Relaxed structures from a DFT study of these cases:
- Au (Fm-3m)
- pseudomorphic Au on Ag(111)

They can include metastable forms and reference structures, such as a clean host or a free molecule. Learned potentials proposed many of the starting structures, and made any amorphous part.

Whole layers (Ag8Au), relaxed in r2SCAN+rVV10 with the first 2 atoms held:
9
Lattice="2.8829 0 0 1.4414 2.4966 0 0 0 38.5" pbc="T T F"
Ag 1.441 0.832 2
Ag 2.883 1.664 4.354
Ag 0.002 0.001 6.706
Ag 1.446 0.835 9.056
Ag 2.889 1.668 11.411
Ag 0.008 0.004 13.767
Ag 1.45 0.837 16.123
Ag 2.892 1.67 18.46
Au 0.01 0.006 20.83

Whole layers (Ag8Au), relaxed in r2SCAN+rVV10 with the first 2 atoms held:
9
Lattice="2.8829 0 0 1.4414 2.4966 0 0 0 38.5" pbc="T T F"
Ag 1.441 0.832 2
Ag 2.883 1.664 4.354
Ag 1.441 2.496 6.706
Ag 1.441 0.832 9.058
Ag 2.882 1.663 11.414
Ag 1.441 2.495 13.77
Ag 1.44 0.831 16.126
Ag 2.882 1.663 18.468
Au 1.44 0.83 20.843

Whole layers (Ag8Au), relaxed in PBEsol with the first 2 atoms held:
9
Lattice="2.8668 0 0 1.4334 2.4827 0 0 0 38.2848" pbc="T T F"
Ag 1.433 0.828 1.989
Ag 2.867 1.655 4.33
Ag 4.299 2.482 6.668
Ag 1.432 0.827 9.008
Ag 2.864 1.654 11.351
Ag 4.297 2.481 13.695
Ag 1.43 0.825 16.038
Ag 2.863 1.653 18.364
Au 4.296 2.48 20.717

Whole layers (Ag8Au), relaxed in rev-vdW-DF2 with the first 2 atoms held:
9
Lattice="2.9051 0 0 1.4526 2.5159 0 0 0 38.7976" pbc="T T F"
Ag 1.453 0.839 2.015
Ag 2.905 1.677 4.388
Ag 0.002 0.001 6.757
Ag 1.457 0.841 9.126
Ag 2.911 1.681 11.5
Ag 0.008 0.004 13.874
Ag 1.461 0.844 16.247
Ag 2.915 1.683 18.603
Au 0.01 0.006 20.991

Whole layers (Ag8Au), relaxed in RPBE with the first 2 atoms held:
9
Lattice="2.9775 0 0 1.4888 2.5786 0 0 0 39.7643" pbc="T T F"
Ag 1.489 0.86 2.066
Ag 2.978 1.719 4.497
Ag 4.465 2.578 6.921
Ag 1.485 0.857 9.346
Ag 2.972 1.716 11.778
Ag 4.46 2.575 14.21
Ag 1.481 0.855 16.64
Ag 2.97 1.714 19.05
Au 4.458 2.574 21.47

Whole layers (Ag8Au2), relaxed in r2SCAN+rVV10 with the first 2 atoms held:
10
Lattice="2.8829 0 0 1.4414 2.4966 0 0 0 38.5" pbc="T T F"
Ag 1.441 0.832 2
Ag 2.883 1.664 4.354
Ag 2.882 0.006 6.708
Ag 1.44 0.844 9.073
Ag 2.881 1.682 11.431
Ag 2.882 0.023 13.8
Ag 1.442 0.859 16.161
Ag 2.886 1.695 18.515
Au 2.888 0.033 20.868
Au 1.449 0.867 23.327

Whole layers (Ag8Au2), relaxed in r2SCAN+rVV10 with the first 2 atoms held:
10
Lattice="2.8829 0 0 1.4414 2.4966 0 0 0 38.5" pbc="T T F"
Ag 1.441 0.832 2
Ag 2.883 1.664 4.354
Ag 0.004 0 6.707
Ag 1.449 0.832 9.07
Ag 2.893 1.665 11.427
Ag 0.012 0 13.794
Ag 1.453 0.832 16.154
Ag 2.893 1.664 18.507
Au 1.451 2.496 20.865
Au 2.89 1.662 23.334

Whole layers (Ag8Au2), relaxed in PBEsol with the first 2 atoms held:
10
Lattice="2.8668 0 0 1.4334 2.4827 0 0 0 38.2848" pbc="T T F"
Ag 1.433 0.828 1.989
Ag 2.867 1.655 4.33
Ag 1.433 2.478 6.667
Ag 1.433 0.818 9.017
Ag 2.866 1.642 11.36
Ag 1.432 2.466 13.712
Ag 1.431 0.808 16.058
Ag 2.864 1.633 18.4
Au 1.43 2.46 20.741
Au 1.429 0.804 23.17

Whole layers (Ag8Au2), relaxed in rev-vdW-DF2 with the first 2 atoms held:
10
Lattice="2.9051 0 0 1.4526 2.5159 0 0 0 38.7976" pbc="T T F"
Ag 1.453 0.839 2.015
Ag 2.905 1.677 4.388
Ag 0.001 0.001 6.758
Ag 1.454 0.842 9.14
Ag 2.908 1.682 11.515
Ag 0.004 0.006 13.901
Ag 1.457 0.845 16.279
Ag 2.911 1.685 18.651
Au 0.006 0.008 21.022
Au 1.459 0.846 23.492

Whole layers (Ag8Au2), relaxed in RPBE with the first 2 atoms held:
10
Lattice="2.9775 0 0 1.4888 2.5786 0 0 0 39.7643" pbc="T T F"
Ag 1.489 0.86 2.066
Ag 2.978 1.719 4.497
Ag 0 0 6.923
Ag 1.489 0.859 9.364
Ag 2.978 1.719 11.797
Ag 1.489 2.578 14.246
Ag 1.489 0.859 16.684
Ag 2.977 1.718 19.114
Au 1.488 2.577 21.516
Au 1.489 0.858 24.004

Whole layers (Ag8Au3), relaxed in r2SCAN+rVV10 with the first 2 atoms held:
11
Lattice="2.8829 0 0 1.4414 2.4966 0 0 0 38.5" pbc="T T F"
Ag 1.441 0.832 2
Ag 2.883 1.664 4.354
Ag 4.323 2.496 6.706
Ag 1.44 0.831 9.061
Ag 2.88 1.663 11.418
Ag 4.321 2.495 13.774
Ag 1.437 0.83 16.133
Ag 2.877 1.662 18.48
Au 4.317 2.494 20.843
Au 1.433 0.829 23.245
Au 2.873 1.661 25.662

Whole layers (Ag8Au3), relaxed in r2SCAN+rVV10 with the first 2 atoms held:
11
Lattice="2.8829 0 0 1.4414 2.4966 0 0 0 38.5" pbc="T T F"
Ag 1.441 0.832 2
Ag 2.883 1.664 4.354
Ag 1.44 2.495 6.706
Ag 1.439 0.828 9.062
Ag 2.88 1.658 11.419
Ag 1.437 2.489 13.775
Ag 1.436 0.822 16.135
Ag 2.877 1.652 18.483
Au 1.435 2.482 20.846
Au 1.433 0.816 23.257
Au 1.433 2.48 25.687

Whole layers (Ag8Au3), relaxed in PBEsol with the first 2 atoms held:
11
Lattice="2.8668 0 0 1.4334 2.4827 0 0 0 38.2848" pbc="T T F"
Ag 1.433 0.828 1.989
Ag 2.867 1.655 4.33
Ag 0.001 0.001 6.667
Ag 1.436 0.829 9.009
Ag 2.87 1.657 11.353
Ag 0.005 0.002 13.697
Ag 1.439 0.83 16.043
Ag 2.874 1.657 18.38
Au 0.009 0.002 20.733
Au 1.443 0.83 23.119
Au 2.877 1.657 25.514

Whole layers (Ag8Au3), relaxed in rev-vdW-DF2 with the first 2 atoms held:
11
Lattice="2.9051 0 0 1.4526 2.5159 0 0 0 38.7976" pbc="T T F"
Ag 1.453 0.839 2.015
Ag 2.905 1.677 4.388
Ag 0.001 0 6.756
Ag 1.455 0.84 9.129
Ag 2.909 1.679 11.503
Ag 0.005 0.002 13.877
Ag 1.459 0.841 16.254
Ag 2.913 1.68 18.619
Au 0.009 0.003 21
Au 1.463 0.842 23.418
Au 2.917 1.68 25.85

Whole layers (Ag8Au3), relaxed in RPBE with the first 2 atoms held:
11
Lattice="2.9775 0 0 1.4888 2.5786 0 0 0 39.7643" pbc="T T F"
Ag 1.489 0.86 2.066
Ag 2.978 1.719 4.497
Ag 4.462 2.577 6.922
Ag 1.48 0.856 9.351
Ag 2.965 1.714 11.784
Ag 4.451 2.573 14.218
Ag 1.472 0.853 16.654
Ag 2.959 1.712 19.076
Au 4.447 2.571 21.49
Au 1.47 0.851 23.921
Au 2.958 1.711 26.363

Whole layers (Ag8Au), relaxed in r2SCAN+rVV10 with the first 2 atoms held:
9
Lattice="2.8829 0 0 1.4414 2.4966 0 0 0 38.5" pbc="T T F"
Ag 1.441 0.832 2
Ag 2.883 1.664 4.354
Ag 0.003 0.002 6.704
Ag 1.447 0.835 9.055
Ag 2.891 1.669 11.409
Ag 0.01 0.006 13.765
Ag 1.453 0.839 16.105
Au 2.895 1.671 18.481
Ag 0.013 0.007 20.864

Whole layers (Ag8Au), relaxed in r2SCAN+rVV10 with the first 2 atoms held:
9
Lattice="2.8829 0 0 1.4414 2.4966 0 0 0 38.5" pbc="T T F"
Ag 1.441 0.832 2
Ag 2.883 1.664 4.354
Ag 2.883 0.001 6.706
Ag 1.442 0.833 9.059
Ag 2.883 1.666 11.415
Ag 2.883 0.001 13.774
Ag 1.442 0.834 16.115
Au 2.883 1.666 18.496
Ag 1.442 0.834 20.886

Whole layers (Ag8Au), relaxed in PBEsol with the first 2 atoms held:
9
Lattice="2.8668 0 0 1.4334 2.4827 0 0 0 38.2848" pbc="T T F"
Ag 1.433 0.828 1.989
Ag 2.867 1.655 4.33
Ag 0.002 0.001 6.666
Ag 1.437 0.83 9.006
Ag 2.872 1.658 11.349
Ag 0.007 0.004 13.694
Ag 1.441 0.832 16.024
Au 2.876 1.66 18.385
Ag 0.009 0.005 20.744

Whole layers (Ag8Au), relaxed in rev-vdW-DF2 with the first 2 atoms held:
9
Lattice="2.9051 0 0 1.4526 2.5159 0 0 0 38.7976" pbc="T T F"
Ag 1.453 0.839 2.015
Ag 2.905 1.677 4.388
Ag 0.004 0.002 6.756
Ag 1.461 0.843 9.125
Ag 2.917 1.684 11.499
Ag 0.015 0.009 13.874
Ag 1.47 0.849 16.233
Au 2.924 1.688 18.624
Ag 0.02 0.012 21.024

Whole layers (Ag8Au), relaxed in RPBE with the first 2 atoms held:
9
Lattice="2.9775 0 0 1.4888 2.5786 0 0 0 39.7643" pbc="T T F"
Ag 1.489 0.86 2.066
Ag 2.978 1.719 4.497
Ag 4.464 2.577 6.922
Ag 1.484 0.857 9.348
Ag 2.97 1.715 11.781
Ag 4.457 2.573 14.215
Ag 1.478 0.853 16.628
Au 2.966 1.712 19.058
Ag 4.454 2.571 21.494
